Relaxed structures from a DFT study of randomly placed Al vacancies in Ni2Al3 (P-3m1); 12.0 per 100 lattice sites, or 20% of the Al sites

They can include metastable forms, forms that only their symmetry keeps from distorting, and reference structures, such as a clean host or a free molecule. Many lattices were held, and may come from another functional. Learned potentials proposed many of the starting structures, and made any amorphous part.

A periodic cell (96 Al and 80 Ni atoms), relaxed in PBEsol with the lattice free:
176
Lattice="-5.0857 9.6817 4.4153 11.8168 7.1169 0.6152 -2.4112 3.0314 -13.7111" pbc="T T T"
Al 2.908 6.923 -12.492
Ni -3.212 5.555 -12.338
Al 8.9 10.269 -12.278
Ni 0.745 5.809 -11.868
Ni -3.357 8.05 -11.655
Ni 6.636 9.389 -11.45
Al 0.676 8.225 -11.248
Al -1.354 4.796 -11.041
Al 4.499 8.316 -10.852
Al 6.487 11.792 -10.91
Ni 0.434 10.598 -10.626
Al -5.452 9.475 -10.324
Ni 6.305 14.23 -10.286
Ni 4.462 10.705 -10.2
Al 0.184 13.078 -10.162
Al -1.638 9.259 -10.101
Ni 2.457 7.204 -9.988
Al -3.464 6.131 -9.921
Ni 0.524 3.793 -9.755
Ni 8.375 10.81 -9.739
Ni 6.502 7.38 -9.577
Al 4.288 13.114 -9.59
Al 2.373 9.58 -9.466
Ni -1.715 11.678 -9.455
Ni -5.961 11.752 -9.482
Al -1.469 2.595 -9.316
Al 0.36 6.159 -9.316
Ni -0.095 15.349 -9.349
Ni -3.656 8.374 -9.183
Al 4.488 6.12 -9.128
Ni 2.212 11.97 -9.101
Al 6.334 9.697 -8.971
Ni 0.315 8.51 -8.874
Ni 4.228 15.666 -8.865
Ni -1.651 4.945 -8.703
Al 2.115 14.347 -8.663
Al -3.761 10.635 -8.605
Ni 6.231 12.064 -8.571
Ni -2.329 14.085 -8.629
Ni 4.283 8.517 -8.493
Ni 2.376 5.049 -8.422
Al 0.241 10.885 -8.184
Al -1.767 7.284 -8.076
Ni 8.295 8.643 -7.983
Al 4.129 10.955 -7.779
Al 6.136 14.403 -7.83
Al -4.54 12.974 -7.686
Ni -1.836 9.657 -7.575
Al 1.654 16.614 -7.563
Al 2.242 7.294 -7.522
Al -0.218 14.069 -7.392
Al 0.413 4.124 -7.336
Al 8.081 11.058 -7.27
Al 6.185 7.593 -7.174
Al 5.572 17.161 -7.143
Al -2.023 12.02 -7.04
Al -4.001 8.651 -6.72
Al 2.059 12.319 -6.66
Al 3.792 14.996 -6.615
Al 0.113 8.727 -6.498
Al -1.963 5.228 -6.359
Al -2.565 14.542 -6.277
Ni -4.18 11.048 -6.187
Al 5.88 12.332 -6.186
Al 4.003 8.854 -6.108
Ni 1.562 14.621 -5.957
Al 3.461 18.07 -5.904
Al 0.059 1.953 -5.808
Ni -0.161 11.105 -5.786
Ni -2.05 7.742 -5.661
Al 8.01 8.932 -5.607
Ni 3.84 11.205 -5.391
Ni 5.751 14.688 -5.367
Ni 1.925 7.797 -5.209
Ni -0.719 13.44 -5.134
Ni -0.132 4.245 -5.007
Al -0.08 6.612 -4.767
Ni 5.872 7.858 -4.752
Al 1.777 10.113 -4.777
Ni 7.78 11.35 -4.823
Ni 5.436 17.042 -4.74
Ni 3.969 4.354 -4.644
Ni 3.457 13.579 -4.592
Al -2.602 12.212 -4.407
Al 3.817 6.694 -4.344
Ni 9.87 7.92 -4.289
Ni -4.272 8.967 -4.315
Al 5.802 10.216 -4.169
Al 1.276 12.663 -4.15
Al 7.627 13.694 -4.157
Ni -2.147 5.57 -4.061
Ni -0.292 9.007 -4.146
Al 3.39 15.922 -4.065
Al 1.855 3.313 -4.047
Ni 5.557 12.575 -3.893
Ni -4.701 11.337 -3.778
Al 7.796 6.8 -3.745
Ni 3.724 9.069 -3.715
Al 9.612 10.321 -3.669
Ni 1.76 5.636 -3.615
Ni 1.279 14.93 -3.518
Ni -0.22 2.133 -3.415
Al -2.192 7.798 -3.267
Ni -0.604 11.319 -3.295
Ni 5.75 5.535 -3.169
Ni 7.654 9.071 -3.243
Al 3.678 11.44 -3.037
Al 1.676 7.969 -2.868
Ni 5.322 14.811 -2.929
Al -0.332 4.596 -2.682
Al -0.91 13.856 -2.654
Al -2.925 10.28 -2.551
Al 3.599 4.865 -2.273
Al 5.596 7.843 -2.306
Al 5.161 17.258 -2.327
Al 3.086 13.873 -2.174
Al 1.321 11.054 -1.955
Al 9.506 8.157 -1.907
Al -2.732 5.573 -1.783
Al -0.514 9.199 -1.745
Al 5.718 12.534 -1.509
Al 7.23 15.029 -1.537
Al 3.531 9.435 -1.301
Al 1.45 5.867 -1.176
Al 0.926 15.184 -1.15
Al -0.519 2.446 -1.024
Al -1.182 11.763 -1.002
Al 7.309 9.688 -0.937
Ni -2.645 8.261 -0.809
Ni 5.431 5.886 -0.659
Al 3.277 2.563 -0.613
Ni 3.128 11.818 -0.634
Al 4.804 15.243 -0.593
Ni 1.442 8.315 -0.542
Ni -0.706 4.832 -0.318
Al 9.36 6.1 -0.18
Ni -3.135 10.658 -0.071
Al -0.616 7.16 -0.021
Ni 5.323 8.501 -0.049
Ni 3.254 4.804 0.134
Ni 5.181 10.815 0.231
Ni 7.299 11.87 0.153
Ni 2.81 14.191 0.196
Ni 1.386 1.514 0.283
Ni 0.884 10.561 0.283
Al 0.905 12.876 0.344
Al 3.432 7.163 0.427
Al -5.056 9.399 0.408
Ni 7.407 4.953 0.549
Ni 9.252 8.384 0.486
Ni 6.765 14.186 0.718
Al -2.849 6.219 0.791
Al 1.134 3.882 0.925
Al 7.066 7.271 0.877
Al -1.233 9.639 0.871
Al 9.164 10.736 0.971
Ni 3.138 9.617 1.072
Al 4.616 12.978 1.125
Ni 1.25 6.271 1.224
Ni -1.233 12.041 1.431
Ni 6.998 9.714 1.611
Ni -3.169 8.444 1.7
Al 1.061 8.601 1.834
Ni 4.683 15.412 1.8
Ni 2.539 12.031 1.9
Al 4.954 8.539 2.278
Al -3.588 10.758 2.326
Ni -0.99 7.414 2.446
Al 6.717 12.19 2.449
Al 2.585 14.518 2.589
Ni 0.448 10.785 2.698
Ni 4.731 10.896 2.673
Al 0.512 13.148 3.017
Al 6.549 14.817 3.312
Al -1.435 9.604 3.463
Ni 4.509 13.399 3.626

A periodic cell (96 Al and 80 Ni atoms), relaxed in PBEsol with the lattice free:
176
Lattice="3.9275 -6.8155 9.6205 -10.5028 -7.2309 -0.8285 4.6342 -10.9366 -9.6116" pbc="T T T"
Ni -5.094 -18.781 -8.863
Ni -2.856 -15.329 -8.944
Al 3.46 -10.163 -8.331
Al 1.515 -13.243 -8.145
Al -0.885 -16.752 -8.008
Ni -4.852 -16.431 -7.82
Ni -0.703 -14.35 -7.444
Ni -4.585 -14.012 -7.198
Ni 3.462 -12.396 -6.89
Al 1.269 -15.621 -6.726
Al -0.536 -12.016 -6.66
Al -2.836 -15.477 -6.523
Al -4.953 -18.597 -6.404
Al -4.391 -11.76 -6.423
Al -6.631 -15.014 -6.341
Ni 3.606 -10.055 -5.933
Ni 1.353 -13.347 -5.76
Ni -0.3 -9.795 -5.705
Ni -0.848 -16.537 -5.608
Ni -2.545 -13.137 -5.629
Al 3.495 -14.414 -5.505
Ni -6.506 -12.623 -5.525
Ni -3.033 -19.958 -5.445
Ni -4.835 -16.315 -5.362
Al 1.109 -17.842 -5.16
Al 1.613 -11.053 -5.211
Al -2.4 -10.753 -4.976
Al -2.88 -17.594 -4.833
Al -0.627 -14.309 -4.821
Al -4.685 -13.988 -4.678
Al -6.622 -10.391 -4.604
Ni -2.168 -8.453 -4.612
Ni 3.537 -12.208 -4.451
Ni 1.771 -8.695 -4.483
Ni 1.359 -15.55 -4.304
Ni -0.442 -11.968 -4.254
Ni -0.935 -18.775 -4.134
Ni -3.246 -22.141 -3.97
Ni -2.721 -15.309 -3.993
Ni -4.559 -11.67 -3.955
Ni -4.888 -18.479 -3.789
Al 5.351 -13.571 -3.736
Al 2.08 -6.425 -3.666
Al 3.607 -9.908 -3.533
Al 1.527 -13.239 -3.376
Al 3.202 -17.127 -3.306
Al -0.379 -9.514 -3.284
Al -1.858 -6.436 -3.272
Al -0.571 -16.612 -3.154
Al -2.383 -12.889 -3.18
Al 1.187 -19.839 -3.093
Al -2.881 -19.737 -3.045
Al -3.861 -9.223 -3.047
Al -4.831 -16.072 -2.876
Al -6.528 -12.715 -2.771
Ni -2.707 -17.448 -2.338
Ni -4.363 -13.812 -2.288
Ni -6.175 -10.244 -2.28
Al 5.177 -15.727 -2.069
Al 3.546 -12.211 -2.039
Al 1.911 -8.543 -2.004
Al 0.335 -5.131 -2.008
Al 1.487 -15.468 -1.94
Al -0.259 -11.851 -1.859
Al -3.547 -4.781 -1.909
Ni -0.633 -18.863 -1.739
Al -6.101 -7.956 -1.664
Al -4.258 -11.561 -1.597
Al -2.865 -21.955 -1.474
Al -2.534 -15.187 -1.55
Al -4.764 -18.358 -1.315
Ni -6.452 -14.768 -1.317
Ni -8.075 -11.576 -1.275
Ni 7.35 -17.009 -1.198
Ni 5.612 -13.447 -1.236
Ni 0.638 -2.847 -1.154
Ni 3.759 -9.92 -1.108
Ni 3.334 -16.752 -0.897
Ni 1.614 -13.144 -0.906
Ni -0.008 -9.553 -0.898
Ni -1.659 -6.075 -0.905
Ni -5.738 -5.708 -0.764
Ni -2.781 -19.58 -0.701
Ni -0.644 -16.526 -0.734
Ni -2.422 -12.941 -0.692
Ni -4.191 -9.37 -0.685
Al 1.324 -18.001 -0.561
Ni -7.925 -9.173 -0.622
Ni -1.088 -23.263 -0.547
Al 5.313 -18.021 -0.51
Al 2.968 -21.079 -0.43
Al 3.551 -14.435 -0.264
Al -2.101 -10.556 -0.263
Al -3.794 -7.028 -0.291
Al -1.44 -3.862 -0.192
Al -0.813 -20.852 -0.085
Al -0.418 -14.177 -0.141
Al 1.804 -10.833 -0.05
Ni -1.809 -8.247 0.113
Al -2.785 -17.332 0.178
Al -4.652 -13.863 0.212
Al -6.231 -10.698 0.227
Ni -1.159 -1.493 0.248
Ni 5.509 -15.715 0.303
Ni 3.737 -12.138 0.331
Al -7.732 -6.735 0.257
Ni 1.491 -15.494 0.362
Ni 1.95 -8.458 0.375
Ni 0.41 -5.327 0.408
Ni 3.363 -18.943 0.549
Ni -0.226 -11.88 0.532
Ni -3.647 -4.684 0.512
Ni -5.789 -8.105 0.718
Ni -0.724 -18.58 0.761
Ni -4.043 -11.49 0.765
Ni -2.407 -15.113 0.873
Al 5.715 -13.393 1.191
Al 4.155 -9.505 1.22
Al 2.765 -6.176 1.184
Al 0.609 -3.042 1.38
Al 1.301 -19.792 1.479
Al 3.269 -16.575 1.531
Al -0.191 -9.32 1.534
Al 1.71 -13.407 1.576
Al -1.583 -6.312 1.562
Al -2.685 -19.614 1.685
Al -2.18 -12.799 1.701
Al -3.554 -9.106 1.674
Al -0.195 -16.224 1.79
Al -7.78 -8.947 1.766
Ni -5.974 -12.549 1.884
Ni -2.306 -17.254 2.519
Al 5.565 -15.627 2.71
Al 3.836 -12.031 2.675
Al 2.145 -8.573 2.695
Al -5.845 -14.843 2.922
Al 0.029 -11.716 2.899
Al -8.126 -11.206 3.01
Al -4.461 -18.073 3.08
Al -4.044 -11.447 3.09
Al -5.666 -8.042 3.105
Al -2.517 -15.005 3.251
Ni 5.857 -13.276 3.589
Ni 3.969 -9.838 3.622
Ni 2.556 -6.326 3.715
Ni 1.917 -12.905 3.925
Ni 0.274 -9.525 3.914
Ni -1.512 -5.801 3.891
Ni -2.125 -12.796 4.111
Ni -3.824 -9.227 4.095
Al 0.354 -7.145 4.062
Ni -0.503 -16.375 4.187
Al 3.788 -14.27 4.312
Al -6.145 -12.56 4.273
Al -0.118 -14.016 4.431
Al -1.821 -10.454 4.515
Al 2.126 -10.742 4.866
Ni -1.619 -8.168 4.951
Ni 4.131 -11.98 5.13
Ni 2.35 -8.446 5.089
Ni 0.52 -4.931 5.092
Ni 0.085 -11.739 5.328
Al -5.706 -10.18 5.293
Al -4.037 -13.847 5.445
Ni -6.27 -14.614 5.527
Ni -3.754 -11.408 5.479
Ni -1.997 -14.982 5.623
Al 4.56 -9.701 5.995
Al 2.082 -6.355 6.123
Al 0.097 -9.195 6.324
Al -1.788 -12.602 6.467
Ni -5.775 -12.363 6.598
Al 2.508 -8.632 7.523
Al -3.843 -11.491 7.832
Al -5.634 -14.491 7.882
Ni 0.553 -9.398 8.702

A periodic cell (96 Al and 80 Ni atoms), relaxed in PBEsol with the lattice free:
176
Lattice="3.2862 -7.0646 8.5718 10.5799 -3.6074 -9.5998 8.8659 9.7505 3.419" pbc="T T T"
Ni 10.216 -3.836 -7.252
Ni 14.702 1.388 -7.007
Al 9.91 -1.372 -6.831
Al 12.252 -5.089 -6.616
Ni 12.314 -2.362 -6.2
Ni 12.737 0.099 -5.601
Ni 8.507 -2.348 -5.303
Ni 16.885 4.819 -5.167
Ni 16.41 2.3 -5.125
Al 13.726 2.253 -5.042
Al 8.583 0.082 -4.912
Al 10.615 -3.413 -4.843
Ni 12.646 -6.895 -4.739
Ni 15.036 0.195 -4.622
Ni 10.742 -1.04 -4.446
Ni 12.818 -4.317 -4.347
Al 18.617 3.472 -4.108
Al 13.086 -1.839 -3.959
Al 11.018 1.375 -3.916
Al 15.163 4.054 -3.808
Ni 6.719 -0.921 -3.74
Al 17.394 0.28 -3.673
Ni 8.8 -4.478 -3.461
Al 11.074 -5.504 -3.121
Al 8.895 -2.005 -3.042
Ni 13.072 0.477 -3.017
Ni 15.132 -3.204 -2.868
Al 15.445 1.755 -2.554
Al 17.144 5.159 -2.583
Al 4.91 -1.923 -2.477
Ni 9.045 0.464 -2.503
Al 19.476 1.63 -2.506
Al 12.971 2.825 -2.528
Ni 11.01 -3.114 -2.409
Al 15.067 -0.777 -2.403
Ni 12.995 -6.625 -2.246
Al 11.126 -0.716 -1.975
Al 13.375 5.333 -2.003
Al 13.133 -4.203 -1.898
Al 17.227 -1.952 -1.853
Ni 19.236 3.966 -1.898
Ni 7.065 -3.037 -1.777
Ni 5.04 0.547 -1.812
Al 9.205 2.841 -1.808
Al 9.112 -6.509 -1.571
Ni 13.18 -1.853 -1.534
Ni 11.249 1.609 -1.456
Ni 15.26 3.94 -1.396
Al 7.144 -0.611 -1.267
Ni 17.099 0.384 -1.322
Ni 15.229 -5.244 -1.19
Al 9.165 -4.056 -0.857
Al 17.436 2.856 -0.886
Ni 11.236 -5.249 -0.751
Al 3.043 -0.654 -0.843
Al 19.41 -0.511 -0.765
Ni 7.234 1.772 -0.78
Al 15.51 6.411 -0.805
Al 11.245 -7.785 -0.738
Ni 9.262 -1.716 -0.725
Ni 11.444 4.109 -0.694
Ni 13.52 -8.627 -0.58
Al 13.211 0.344 -0.552
Al 17.438 -4.263 -0.484
Al 11.49 6.843 -0.375
Al 14.973 -2.935 -0.316
Ni 5.246 -1.612 -0.123
Al 9.325 0.585 -0.052
Ni 3.218 1.693 -0.122
Al 7.258 4.055 -0.141
Ni 7.221 -5.347 0.006
Al 11.553 -2.792 0.01
Ni 15.51 1.754 0.023
Ni 19.604 1.887 0.006
Al 13.316 -6.11 0.055
Al 13.505 3.038 0.076
Ni 17.625 -1.58 0.442
Al 21.789 0.85 0.395
Ni 13.591 5.482 0.397
Al 7.363 -2.648 0.642
Al 5.412 0.814 0.574
Al 15.437 -7.576 0.711
Ni 9.477 -6.175 0.744
Al 9.656 5.203 0.656
Al 15.475 -0.533 0.88
Al 11.218 2.049 0.882
Ni 13.424 -1.568 1.045
Al 17.743 0.78 0.983
Al 15.673 4.293 1.013
Al 1.609 0.546 1.146
Al 3.419 -2.6 1.246
Al 15.595 -5.096 1.277
Al 18.907 -3.292 1.567
Al 9.688 -1.509 1.63
Ni 13.589 1.098 1.615
Ni 9.712 7.645 1.613
Al 11.463 -5.057 1.71
Ni 19.784 -0.342 1.653
Al 7.908 2.194 1.661
Al 11.901 4.464 1.717
Ni 16.197 -2.892 1.808
Ni 7.908 4.722 2.075
Al 9.942 -8.351 2.205
Al 5.686 -1.297 2.248
Ni 12.007 6.791 2.248
Al 7.71 -4.732 2.3
Al 21.935 -1.161 2.336
Ni 13.71 -6.111 2.384
Ni 11.727 -2.692 2.394
Ni 9.896 0.901 2.412
Al 3.944 2.492 2.415
Al 15.745 1.866 2.462
Ni 13.902 3.411 2.513
Al 12.087 -0.329 2.74
Al 14.034 -3.331 2.82
Ni 5.934 1.172 2.832
Ni 9.94 3.442 2.756
Ni 7.792 -2.397 3.038
Al 17.829 -1.157 2.951
Al 14.072 5.735 2.959
Al 7.707 6.914 3.013
Ni 9.628 -6.028 3.159
Al 6.176 3.73 3.288
Al 7.951 -0.001 3.392
Ni 17.87 1.2 3.397
Al 10.111 5.792 3.361
Al 9.869 -3.616 3.539
Al 11.938 2.271 3.503
Ni 3.863 -2.212 3.616
Ni 5.857 -5.681 3.697
Al 3.927 0.166 3.807
Ni 9.973 -1.216 3.986
Ni 14.096 1.383 4.04
Ni 9.986 8.083 3.986
Ni 12.197 -4.64 4.098
Ni 20.172 0.034 4.132
Ni 12.113 4.72 4.068
Al 5.877 -3.376 4.163
Ni 16.185 -2.522 4.233
Ni 8.057 2.333 4.16
Al 7.721 -6.974 4.399
Ni 8.267 4.901 4.489
Ni 6.043 -0.89 4.643
Al 15.841 -0.121 4.636
Al 11.934 -2.311 4.687
Ni 8.022 -4.55 4.811
Ni 10.263 1.091 4.829
Al 14.014 3.612 4.94
Al 5.838 1.588 5.105
Al 16.408 2.418 5.091
Al 10.179 3.595 5.245
Al 10.194 -5.575 5.432
Al 14.314 -2.48 5.539
Al 8.008 -2.122 5.461
Al 12.715 0.353 5.573
Al 6.142 -5.501 6.047
Al 4.241 -1.962 5.971
Al 8.211 0.558 6.036
Ni 10.125 -3.221 6.05
Al 10.435 -0.831 6.429
Ni 14.599 1.616 6.522
Al 12.437 5.144 6.567
Ni 12.557 -1.839 6.911
Ni 16.83 0.58 6.983
Al 10.597 1.746 7.114
Ni 4.328 -6.5 7.286
Al 8.224 -4.08 7.382
Al 4.663 -3.993 7.675
Ni 10.757 3.984 7.738
Ni 8.623 -1.686 7.789
Ni 12.424 0.39 7.891
Al 13.042 2.687 8.262
Ni 8.705 0.741 8.463
Ni 6.659 -3.02 9
Al 10.561 -0.498 9.108
Ni 10.967 1.948 9.541
